Relaxed surfaces of HfNbGaC (P-3m1)

Miller indices refer to the conventional cell with roughly a = 3.2 Å, c = 13.7 Å. A slab's termination, or an adsorbate's site, needn't be the most stable one. Unless it was free, the lattice is the bulk crystal's, which may come from another functional.

A (0001) slab with CO added as an adsorbate (C9Ga8Hf8Nb8O), relaxed in RPBE with the first 16 atoms held:
34
Lattice="6.4724 0 0 -3.2362 5.6053 0 0 0 26.6332" pbc="T T F"
Ga 1.618 0.934 6.251
Ga 4.854 0.934 6.251
Ga 0 3.737 6.251
Ga 3.236 3.737 6.251
Nb 0 1.868 8.451
Nb 3.236 1.868 8.451
Nb -1.618 4.671 8.451
Nb 1.618 4.671 8.451
C 0 0 9.641
C 3.236 0 9.641
C -1.618 2.803 9.641
C 1.618 2.803 9.641
Nb 1.618 0.934 10.829
Nb 4.854 0.934 10.829
Nb 0 3.737 10.829
Nb 3.236 3.737 10.829
Ga 0.001 1.867 13.02
Ga 3.239 1.865 13.022
Ga -1.613 4.67 13.022
Ga 1.609 4.676 13.029
Hf 1.622 0.932 15.305
Hf 4.862 0.942 15.331
Hf -0.003 3.725 15.331
Hf 3.235 3.737 15.324
C 1.62 2.816 16.592
C 4.847 2.806 16.589
C 0.006 5.601 16.581
C 3.225 5.595 16.592
Hf 0.075 1.824 17.932
Hf 3.226 1.883 17.902
Hf -1.637 4.672 17.902
Hf 1.585 4.689 17.894
C 1.585 0.952 19.193
O 2.717 0.299 19.526

A (0001) slab with CO added as an adsorbate (C9Ga8Hf8Nb8O), relaxed in RPBE with the first 16 atoms held:
34
Lattice="6.4724 0 0 -3.2362 5.6053 0 0 0 26.6332" pbc="T T F"
Ga 1.618 0.934 6.251
Ga 4.854 0.934 6.251
Ga 0 3.737 6.251
Ga 3.236 3.737 6.251
Nb 0 1.868 8.451
Nb 3.236 1.868 8.451
Nb -1.618 4.671 8.451
Nb 1.618 4.671 8.451
C 0 0 9.641
C 3.236 0 9.641
C -1.618 2.803 9.641
C 1.618 2.803 9.641
Nb 1.618 0.934 10.829
Nb 4.854 0.934 10.829
Nb 0 3.737 10.829
Nb 3.236 3.737 10.829
Ga 0 1.898 13.027
Ga 3.241 1.871 13.014
Ga -1.592 4.657 13.027
Ga 1.591 4.655 13.026
Hf 1.622 0.936 15.32
Hf 4.848 0.929 15.316
Hf 3.228 3.734 15.316
Hf 0.007 3.741 15.355
C 0.014 0.008 16.522
C 3.238 0.023 16.625
C 1.639 2.793 16.625
C 4.83 2.789 16.594
Hf -0.016 1.883 17.897
Hf 3.215 1.856 17.873
Hf -1.613 4.65 17.897
Hf 1.709 4.723 17.961
C 3.214 5.593 19.243
O 1.149 0.663 19.423
